Relaxed crystal structures

Sc2ZrO5 (P63/mmc), relaxed in r2SCAN:
{"group": "P6_3/mmc", "cell": {"a": 3.42, "c": 17.766}, "sites": [["Sc", "4f", "1/3", "2/3", 0.6661], ["Zr", "2a", 0, 0, 0], ["O", "2c", "1/3", "2/3", 0.25], ["O", "4e", 0, 0, 0.1337], ["O", "4f", "1/3", "2/3", 0.5451]]}

Sc2ZrO5 (P-1), relaxed in r2SCAN:
{"group": "P-1", "cell": {"a": 6.212, "b": 7.871, "c": 10.023, "alpha": 72.11, "beta": 64.56, "gamma": 105.09}, "sites": [["Sc", "2i", 0.2627, 0.4185, 0.2032], ["Sc", "2i", 0.2274, 0.0492, 0.0517], ["Zr", "2i", 0.7726, 0.2327, 0.6045], ["Sc", "2i", 0.6955, 0.8836, 0.4842], ["Zr", "2i", 0.2684, 0.7333, 0.8922], ["Sc", "2i", 0.7798, 0.5797, 0.3026], ["O", "2i", 0.4392, 0.9624, 0.6509], ["O", "2i", 0.9218, 0.4618, 0.6533], ["O", "2i", 0.9707, 0.8063, 0.0415], ["O", "2i", 0.4561, 0.3057, 0.0399], ["O", "2i", 0.4627, 0.6559, 0.4461], ["O", "2i", -0.0269, 0.1576, 0.427], ["O", "2i", 0.504, 0.0316, 0.8641], ["O", "2i", -0.0162, 0.5467, 0.8732], ["O", "2i", -0.0196, 0.8509, 0.304], ["O", "2i", 0.515, 0.3775, 0.2786]]}

Sc2ZrO5 (P-1), no spin, relaxed in r2SCAN:
{"group": "P-1", "cell": {"a": 6.127, "b": 7.905, "c": 10.025, "alpha": 72.04, "beta": 64.89, "gamma": 104.48}, "sites": [["Sc", "2i", 0.264, 0.4238, 0.1963], ["Sc", "2i", 0.2415, 0.0549, 0.0466], ["Sc", "2i", 0.7576, 0.2244, 0.6181], ["Zr", "2i", 0.7065, 0.8867, 0.4887], ["Sc", "2i", 0.2601, 0.7327, 0.8965], ["Zr", "2i", 0.7959, 0.5806, 0.2954], ["O", "2i", 0.4243, 0.9546, 0.6514], ["O", "2i", 0.913, 0.4494, 0.6613], ["O", "2i", 0.9572, 0.8032, 0.0504], ["O", "2i", 0.4541, 0.3098, 0.0382], ["O", "2i", 0.4664, 0.6587, 0.4504], ["O", "2i", -0.016, 0.1588, 0.4306], ["O", "2i", 0.4993, 0.0252, 0.8651], ["O", "2i", -0.0022, 0.5384, 0.8661], ["O", "2i", -0.0193, 0.8556, 0.2997], ["O", "2i", 0.504, 0.378, 0.2866]]}

Sc2ZrO5 (Cc), relaxed in r2SCAN:
{"group": "Cc", "cell": {"a": 10.855, "b": 5.348, "c": 7.373, "beta": 111.69}, "sites": [["Sc", "4a", 0, -0.0054, 0], ["Zr", "4a", 0.3628, 0.0038, 0.2674], ["Sc", "4a", 0.6333, 0.9959, 0.729], ["O", "4a", -0.0034, 0.7951, 0.2496], ["O", "4a", 0.1842, 0.1593, 0.1554], ["O", "4a", 0.8131, 0.8361, 0.8436], ["O", "4a", 0.0745, 0.6577, -0.055], ["O", "4a", 0.9162, 0.3405, 1.0487]]}

Sc2ZrO5 (P-1), no spin, relaxed in r2SCAN:
{"group": "P-1", "cell": {"a": 6.058, "b": 6.037, "c": 7.362, "alpha": 109.34, "beta": 109.2, "gamma": 52.48}, "sites": [["Sc", "1a", 0, 0, 0], ["Sc", "1b", 0, 0, 0.5], ["Zr", "2i", 0.3603, 0.3657, 0.2676], ["Sc", "2i", 0.3716, 0.3612, 0.7715], ["O", "2i", 0.2034, 0.7933, 0.2493], ["O", "2i", 1.0248, 0.3468, 0.155], ["O", "2i", 0.3469, 1.0237, 0.6563], ["O", "2i", 0.4199, 0.7394, -0.0531], ["O", "2i", 0.7359, 0.4216, 0.4492]]}

Sc2ZrO5 (P-1), relaxed in r2SCAN:
{"group": "P-1", "cell": {"a": 6.167, "b": 7.136, "c": 9.308, "alpha": 66.98, "beta": 88.89, "gamma": 89.03}, "sites": [["Sc", "1a", 0, 0, 0], ["Sc", "1c", 0, 0.5, 0], ["Sc", "2i", 0.8208, 0.5648, 0.3481], ["Zr", "2i", 0.694, 0.1642, 0.6821], ["Sc", "2i", 0.4567, 0.7744, 0.9861], ["Zr", "2i", 0.3381, 0.333, 0.3108], ["Sc", "2i", 0.1514, 0.8895, 0.6753], ["O", "2i", 0.3088, 0.0036, 0.0679], ["O", "2i", 0.8078, 0.4927, 0.5787], ["O", "2i", 0.9715, 0.85, 0.2659], ["O", "2i", 0.4773, 0.3407, 0.7684], ["O", "2i", 0.8714, 0.2205, 0.0612], ["O", "2i", 0.379, 0.7177, 0.5586], ["O", "2i", 0.54, 0.0731, 0.2676], ["O", "2i", 0.0388, 0.592, 0.7619], ["O", "2i", 0.6726, 0.5827, 0.9213], ["O", "2i", 0.1728, 0.0663, 0.4141]]}

Sc2ZrO5 (C2/c), relaxed in r2SCAN:
{"group": "C2/c", "cell": {"a": 14.045, "b": 10.035, "c": 11.229, "beta": 107.4}, "sites": [["Sc", "8f", 0.8348, 0.6246, 0.0842], ["Sc", "8f", 0.8376, 0.1487, 0.0899], ["Sc", "8f", 0.0706, 0.1303, 0.0884], ["Sc", "8f", 0.1047, 0.6213, 0.0962], ["Zr", "4e", 0, 0.9024, 0.25], ["Zr", "4e", 0, 0.3988, 0.25], ["Zr", "8f", 0.2513, 0.8626, 0.2725], ["O", "8f", 0.9422, 0.9886, 0.0776], ["O", "8f", 0.1946, 0.2324, 0.073], ["O", "8f", 0.958, 0.2632, 0.0546], ["O", "8f", 0.2185, 0.5041, 0.0616], ["O", "8f", 0.972, 0.5379, 0.1053], ["O", "8f", 0.2155, 0.7746, 0.0983], ["O", "8f", 0.8921, 0.7553, 0.2359], ["O", "8f", 0.8686, 0.0026, 0.2729], ["O", "8f", 0.8913, 0.2586, 0.2512], ["O", "8f", 0.8408, 0.5045, 0.233]]}

Sc2ZrO5 (P21/c), relaxed in r2SCAN:
{"group": "P2_1/c", "cell": {"a": 8.666, "b": 10.686, "c": 10.004, "beta": 125.92}, "sites": [["Sc", "4e", 0.8749, 0.9208, 0.816], ["Sc", "4e", 0.4092, 0.9068, 0.0797], ["Sc", "4e", 0.126, 0.1015, 0.6707], ["Sc", "4e", 0.3371, 0.9069, 0.5441], ["Zr", "4e", 0.1227, 0.7297, 0.6737], ["Zr", "4e", 0.625, 0.7325, 0.9629], ["O", "4e", 0.156, 0.9252, 0.0581], ["O", "4e", 0.6478, 0.9158, 0.0612], ["O", "4e", 0.9068, 0.0655, 0.6994], ["O", "4e", 0.3761, 0.0676, 0.6734], ["O", "4e", 0.1047, 0.9031, 0.5799], ["O", "4e", 0.608, 0.9056, 0.5974], ["O", "4e", 0.9158, 0.7749, 0.7124], ["O", "4e", 0.4096, 0.7619, 0.7096], ["O", "4e", 0.3382, 0.7625, 0.921], ["O", "4e", 0.8386, 0.7742, 0.9294]]}

Sc2ZrO5 (P21/c), relaxed in r2SCAN:
{"group": "P2_1/c", "cell": {"a": 5.579, "b": 10.482, "c": 7.895, "beta": 110.7}, "sites": [["Sc", "4e", 0.6239, 0.2497, 0.1558], ["Zr", "4e", 0.7296, 0.5637, 0.1839], ["Sc", "4e", 0.7221, 0.9352, 0.1792], ["O", "4e", 0.4722, 0.2508, 0.868], ["O", "4e", 0.9039, 0.1148, 0.2254], ["O", "4e", 0.9043, 0.3857, 0.2264], ["O", "4e", 0.3933, 0.073, 0.0998], ["O", "4e", 0.3948, 0.4271, 0.0972]]}

Sc2ZrO5 (P-1), no spin, relaxed in r2SCAN:
{"group": "P-1", "cell": {"a": 6.194, "b": 7.929, "c": 10.078, "alpha": 71.77, "beta": 64.74, "gamma": 104.85}, "sites": [["Zr", "2i", 0.2559, 0.418, 0.2132], ["Sc", "2i", 0.2279, 0.0464, 0.0533], ["Sc", "2i", 0.7583, 0.2187, 0.6168], ["Sc", "2i", 0.6899, 0.8849, 0.4829], ["Zr", "2i", 0.2639, 0.7384, 0.8945], ["Sc", "2i", 0.7703, 0.589, 0.3137], ["O", "2i", 0.4332, 0.9559, 0.6536], ["O", "2i", 0.9051, 0.4427, 0.6676], ["O", "2i", 0.9663, 0.8034, 0.0477], ["O", "2i", 0.4531, 0.307, 0.041], ["O", "2i", 0.4615, 0.6575, 0.447], ["O", "2i", -0.026, 0.1598, 0.4247], ["O", "2i", 0.4953, 0.0203, 0.8698], ["O", "2i", -0.0312, 0.5564, 0.8825], ["O", "2i", -0.0191, 0.8588, 0.3037], ["O", "2i", 0.5245, 0.3823, 0.2764]]}
